Relaxed surfaces of InLiBi2Cs2 (P-4m2)

Miller indices refer to the conventional cell with roughly a = 4.9 Å, c = 9.2 Å. A slab's termination, or an adsorbate's site, needn't be the most stable one. Unless it was free, the lattice is the bulk crystal's, which may come from another functional.

A (001) slab (4 Bi, 4 Cs, 2 In and 2 Li atoms), relaxed in r2SCAN+rVV10:
12
Lattice="4.9881 0 0 0 4.9881 0 0 0 31.6883" pbc="T T F"
Cs 0 2.494 8.178
Bi 2.494 0 9.627
In 0 0 11.334
Li 2.494 2.494 11.335
Bi 0 2.494 13.039
Cs 2.494 0 14.49
Cs 0 2.494 17.198
Bi 2.494 0 18.649
In 0 0 20.355
Li 2.494 2.494 20.354
Bi 0 2.494 22.062
Cs 2.494 0 23.511

A (111) slab (10 Bi, 10 Cs, 5 In and 5 Li atoms), relaxed in r2SCAN+rVV10:
30
Lattice="7.0542 0 0 3.5271 9.6686 0 0 0 31.5572" pbc="T T F"
Cs 5.438 2.225 8.142
Bi 1.915 0.964 8.311
Li 3.772 8.59 9.424
Cs 8.748 4.964 9.45
In 6.75 8.582 9.656
Bi 5.184 6.159 10.191
Bi 8.895 9.364 11.458
Cs 1.736 1.201 12.251
In 3.536 7.116 12.539
Li 7.01 7.103 12.515
Cs 5.256 3.525 12.906
Bi 8.783 4.922 13.47
Bi 5.293 8.049 14.817
Cs 8.82 9.358 15.29
Li 3.513 5.809 15.779
In 7.048 5.809 15.779
Cs 1.765 2.259 16.267
Bi 5.293 3.568 16.74
Bi 8.783 6.695 18.088
Cs 5.256 8.092 18.651
In 3.536 4.502 19.018
Li 7.01 4.514 19.042
Cs 5.263 0.748 19.306
Bi 1.841 2.253 20.099
Bi 5.184 5.458 21.367
In 6.75 3.035 21.901
Li 3.772 3.028 22.133
Cs 8.748 6.653 22.107
Bi 5.442 0.985 23.246
Cs 5.438 9.392 23.416

A (112) slab (10 Bi, 10 Cs, 5 In and 5 Li atoms), relaxed in r2SCAN+rVV10:
30
Lattice="7.0542 0 0 0 11.437 0 0 0 28.5984" pbc="T T F"
Cs 1.632 3.852 8.051
Bi 5.463 9.419 8.383
Cs 1.938 10.584 8.84
Li 3.78 7.178 9.008
Bi 5.159 4.646 9.095
In 6.746 7.105 9.22
Cs 5.303 1.267 10.834
Bi 1.832 7.327 11.192
In 3.534 4.853 11.598
Li 6.998 4.859 11.563
Bi 1.738 2.481 11.8
Cs 5.262 8.555 12.297
Cs 1.756 10.626 13.676
Bi 5.292 5.137 14.017
In 0.007 2.735 14.299
Li 3.52 2.735 14.299
Bi 5.292 0.332 14.581
Cs 1.756 6.281 14.922
Cs 5.262 8.352 16.301
Bi 1.738 2.989 16.798
In 3.534 0.617 17.001
Li 6.998 0.611 17.035
Bi 1.832 9.58 17.406
Cs 5.303 4.202 17.764
In 6.746 9.802 19.379
Bi 5.159 0.824 19.504
Li 3.78 9.729 19.59
Cs 1.938 6.323 19.758
Bi 5.463 7.488 20.216
Cs 1.632 1.618 20.547

A (113) slab (10 Bi, 10 Cs, 5 In and 5 Li atoms), relaxed in r2SCAN+rVV10 with the first 8 atoms held:
30
Lattice="7.0542 0 0 3.5271 13.8927 0 0 0 28.0396" pbc="T T F"
Cs 5.291 10.967 12.761
Cs 5.291 6.533 12.993
Bi 8.818 11.906 13.865
Li 3.527 0.461 14.02
In 7.054 0.461 14.02
Bi 5.291 2.908 14.175
Cs 8.818 8.28 15.047
Cs 1.764 3.847 15.278
Cs 1.641 2.59 8.124
Bi 5.161 3.321 9.249
Bi 5.477 8.174 9.402
Li 3.78 5.836 9.571
In 6.771 5.725 9.742
Cs 9.002 9.186 10.237
Cs 8.77 13.599 10.413
Bi 1.723 0.686 11.543
Li 7.01 3.085 11.725
In 3.512 3.068 11.755
Bi 1.832 5.575 11.767
Bi 5.359 9.239 16.272
Li 3.483 11.729 16.315
In 7.039 11.745 16.284
Bi 1.723 0.235 16.496
Cs 5.242 1.215 17.627
Cs 5.475 5.628 17.803
In 3.244 9.088 18.298
Li 7.307 8.977 18.469
Bi 1.949 6.64 18.638
Bi 8.688 11.493 18.791
Cs 5.168 12.224 19.915

A (201) slab (20 Bi, 20 Cs, 10 In and 10 Li atoms), relaxed in r2SCAN+rVV10 with the first 22 atoms held:
60
Lattice="9.9762 0 0 0 18.6828 0 0 0 28.3976" pbc="T T F"
Cs 0 11.048 12.277
Cs 4.988 11.048 12.277
Cs 2.494 4.305 12.997
Cs 7.482 4.305 12.997
Bi 0 15.043 13.384
Bi 4.988 15.043 13.384
In 0 7.344 13.839
In 4.988 7.344 13.839
Li 2.494 16.685 13.839
Li 7.482 16.685 13.839
Bi 2.494 8.986 14.294
Bi 7.482 8.986 14.294
Cs 0 1.041 14.681
Cs 4.988 1.041 14.681
Cs 2.494 12.981 15.401
Cs 7.482 12.981 15.401
Bi 0 5.036 15.787
Bi 4.988 5.036 15.787
Li 2.494 6.678 16.242
Li 7.482 6.678 16.242
In 0 16.019 16.242
In 4.988 16.019 16.242
Cs 2.494 6.263 7.94
Bi 0.001 16.746 8.619
Bi 4.987 16.746 8.619
Bi 2.494 10.082 9.046
Bi 7.482 10.198 9.117
Cs 5.046 2.014 9.406
Cs 9.919 2.014 9.406
In 5.052 8.672 9.526
In 9.912 8.672 9.526
Li 7.482 17.73 9.477
Li 2.494 17.76 9.458
Cs 2.494 14.143 10.051
Cs 7.482 14.181 10.119
Bi 0 6.192 10.995
Bi 4.988 6.192 10.995
Li 7.482 7.824 11.379
In 0.01 17.325 11.445
In 4.978 17.325 11.445
Li 2.494 7.873 11.456
Bi 2.494 0.445 11.956
Bi 7.482 0.417 11.975
Bi 2.494 17.718 16.941
Bi 7.482 17.774 16.916
Cs 0.116 9.94 17.239
Cs 4.872 9.94 17.239
Cs 2.494 3.183 18.047
Cs 7.482 3.193 18.064
Li 7.482 15.138 18.097
Li 2.494 15.025 18.202
In 0.001 6.386 18.345
In 4.987 6.386 18.345
Bi 5.007 13.826 18.282
Bi 9.957 13.826 18.282
Bi 2.494 7.288 19.535
Bi 7.482 7.425 19.46
Cs 0.001 17.293 19.869
Cs 4.987 17.293 19.869
Cs 7.482 11.793 20.319

A (301) slab (14 Bi, 14 Cs, 7 In and 7 Li atoms), relaxed in r2SCAN+rVV10 with the first 16 atoms held:
42
Lattice="4.9881 0 0 0 27.4637 0 0 0 28.1531" pbc="T T F"
In 0 26.558 12.033
Bi 2.494 0.769 12.342
Bi 0 15.577 12.541
Li 2.494 17.252 12.85
Cs 2.494 4.846 13.095
Cs 0 20.353 13.423
In 0 7.947 13.668
Bi 2.494 9.622 13.977
Bi 0 24.429 14.176
Li 2.494 26.105 14.485
Cs 2.494 13.699 14.73
Cs 0 1.742 15.058
In 0 16.799 15.303
Bi 2.494 18.475 15.612
Bi 0 5.818 15.811
Li 2.494 7.494 16.12
Cs 2.494 6.707 7.864
Bi 2.494 10.689 8.882
Bi 0 25.714 9.245
In 0 9.218 9.278
Cs 2.494 14.943 9.504
Cs 0 2.202 9.731
Li 2.494 26.74 9.924
Bi 2.494 19.225 10.156
Bi 0 6.727 10.82
In 0 17.839 10.781
Cs 2.494 23.311 11.027
Li 2.494 8.441 11.276
Cs 0 11.725 12.005
Cs 2.494 22.377 16.209
In 0 25.495 16.938
Cs 0 10.944 17.254
Bi 0 14.863 17.444
Li 2.494 16.133 17.359
Bi 2.494 27.319 17.476
Cs 2.494 4.083 18.235
In 0 7.315 18.264
Cs 0 19.184 18.622
Li 2.494 24.69 18.811
Bi 0 23.393 19.007
Bi 2.494 8.259 19.427
Cs 0 26.923 20.497

A (101) slab (8 Bi, 8 Cs, 4 In and 4 Li atoms), relaxed in r2SCAN+rVV10 with the first 12 atoms held:
24
Lattice="4.9881 0 0 0 10.2919 0 0 0 32.9576" pbc="T T F"
Cs 0 9.424 12.553
In 0 5.457 13.206
Bi 2.494 6.947 14.032
Bi 0 2.758 14.562
Li 2.494 4.248 15.388
Cs 2.494 0.281 16.041
Cs 0 7.006 16.916
In 0 3.039 17.57
Bi 2.494 4.529 18.395
Bi 0 0.34 18.925
Li 2.494 1.83 19.751
Cs 2.494 8.156 20.405
Cs 0 1.677 7.945
In 0 7.748 9.216
Bi 2.494 9.324 9.242
Bi 0 5.042 10.181
Li 2.494 6.462 10.992
Cs 2.494 2.62 11.716
Cs 0 4.529 21.294
In 0 0.573 22.029
Bi 2.494 2.085 22.851
Bi 0 8.211 23.345
Li 2.494 9.71 23.887
Cs 2.494 5.732 24.799

A (103) slab (10 Bi, 10 Cs, 5 In and 5 Li atoms), relaxed in r2SCAN+rVV10 with the first 12 atoms held:
30
Lattice="4.9881 0 0 0 17.4634 0 0 0 30.8707" pbc="T T F"
Bi 0 10.54 13.333
Cs 2.494 7.656 13.376
In 0 13.556 13.507
Li 2.494 11.418 14.793
Cs 0 17.318 14.923
Bi 2.494 14.434 14.967
Cs 2.494 3.382 15.948
Bi 0 6.266 15.904
In 0 9.281 16.078
Li 2.494 7.144 17.364
Bi 2.494 10.16 17.538
Cs 0 13.044 17.494
Cs 2.494 16.08 8.011
Bi 0 1.592 8.354
Li 2.494 1.846 9.645
Cs 2.494 11.915 10.782
Bi 0 14.794 10.815
In 0 0.311 10.942
Cs 0 4.117 11.431
Li 2.494 15.744 12.204
Bi 2.494 1.364 12.483
Bi 0 1.995 18.353
In 0 5.055 18.659
Cs 2.494 16.6 18.772
Li 2.494 2.859 19.873
Cs 0 8.787 20.099
Bi 2.494 5.814 20.193
In 0 1.132 21.107
Bi 2.494 1.015 22.61
Cs 0 4.431 22.829

A (103) slab (14 Bi, 14 Cs, 7 In and 7 Li atoms), relaxed in r2SCAN+rVV10 with the first 12 atoms held:
42
Lattice="4.9881 0 0 0 17.4634 0 0 0 36.0134" pbc="T T F"
Cs 2.494 3.382 15.948
Bi 0 6.266 15.904
In 0 9.281 16.078
Li 2.494 7.144 17.364
Bi 2.494 10.16 17.538
Cs 0 13.044 17.494
Bi 0 1.992 18.475
Cs 2.494 16.571 18.519
In 0 5.007 18.65
Li 2.494 2.87 19.935
Bi 2.494 5.885 20.109
Cs 0 8.77 20.066
Cs 2.494 16.057 8.035
Bi 0 1.574 8.374
Li 2.494 1.835 9.664
Cs 2.494 11.9 10.805
Bi 0 14.772 10.831
In 0 0.286 10.96
Cs 0 4.107 11.462
Li 2.494 15.721 12.234
Bi 2.494 1.343 12.497
Cs 2.494 7.688 13.409
Bi 0 10.523 13.356
In 0 13.543 13.532
Li 2.494 11.439 14.801
Bi 2.494 14.447 14.998
Cs 0 17.337 14.953
Cs 2.494 12.396 20.892
Bi 0 15.238 21.078
In 0 0.775 21.228
Li 2.494 16.07 22.543
Cs 0 4.422 22.632
Bi 2.494 1.598 22.732
Bi 0 10.974 23.325
Cs 2.494 8.074 23.765
In 0 13.988 23.793
Li 2.494 11.792 24.886
Cs 0 0.221 25.271
Bi 2.494 14.718 25.348
In 0 10.031 26.062
Bi 2.494 9.882 27.557
Cs 0 13.256 27.937

A (301) slab (14 Bi, 14 Cs, 7 In and 7 Li atoms), relaxed in r2SCAN+rVV10 with the first 16 atoms held:
42
Lattice="4.9881 0 0 0 27.4637 0 0 0 27.4975" pbc="T T F"
In 0 7.947 11.705
Bi 2.494 9.622 12.014
Bi 0 24.429 12.213
Li 2.494 26.105 12.522
Cs 2.494 13.699 12.767
Cs 0 1.742 13.095
In 0 16.799 13.34
Bi 2.494 18.475 13.649
Bi 0 5.818 13.848
Li 2.494 7.494 14.158
Cs 2.494 22.551 14.402
Cs 0 10.594 14.73
In 0 25.652 14.975
Bi 2.494 27.327 15.284
Bi 0 14.671 15.483
Li 2.494 16.346 15.793
Cs 0 2.93 8.016
Bi 2.494 19.374 8.531
Bi 0 6.881 8.95
In 0 17.882 9.025
Cs 2.494 23.715 9.199
Cs 0 11.096 9.295
Li 2.494 8.028 9.576
Bi 2.494 0.748 10.149
In 0 26.554 10.095
Bi 0 15.48 10.646
Li 2.494 17.142 10.86
Cs 2.494 4.814 11.167
Cs 0 20.519 11.551
Cs 2.494 3.906 15.971
Cs 0 19.671 16.304
In 0 6.996 16.656
Bi 2.494 8.748 16.979
Li 2.494 25.023 17.036
Bi 0 23.701 17.266
In 0 16.334 17.85
Cs 2.494 12.877 18.004
Cs 0 0.74 18.27
Bi 0 4.882 18.695
Li 2.494 6.553 18.859
Bi 2.494 17.467 18.877
Cs 2.494 21.804 19.393
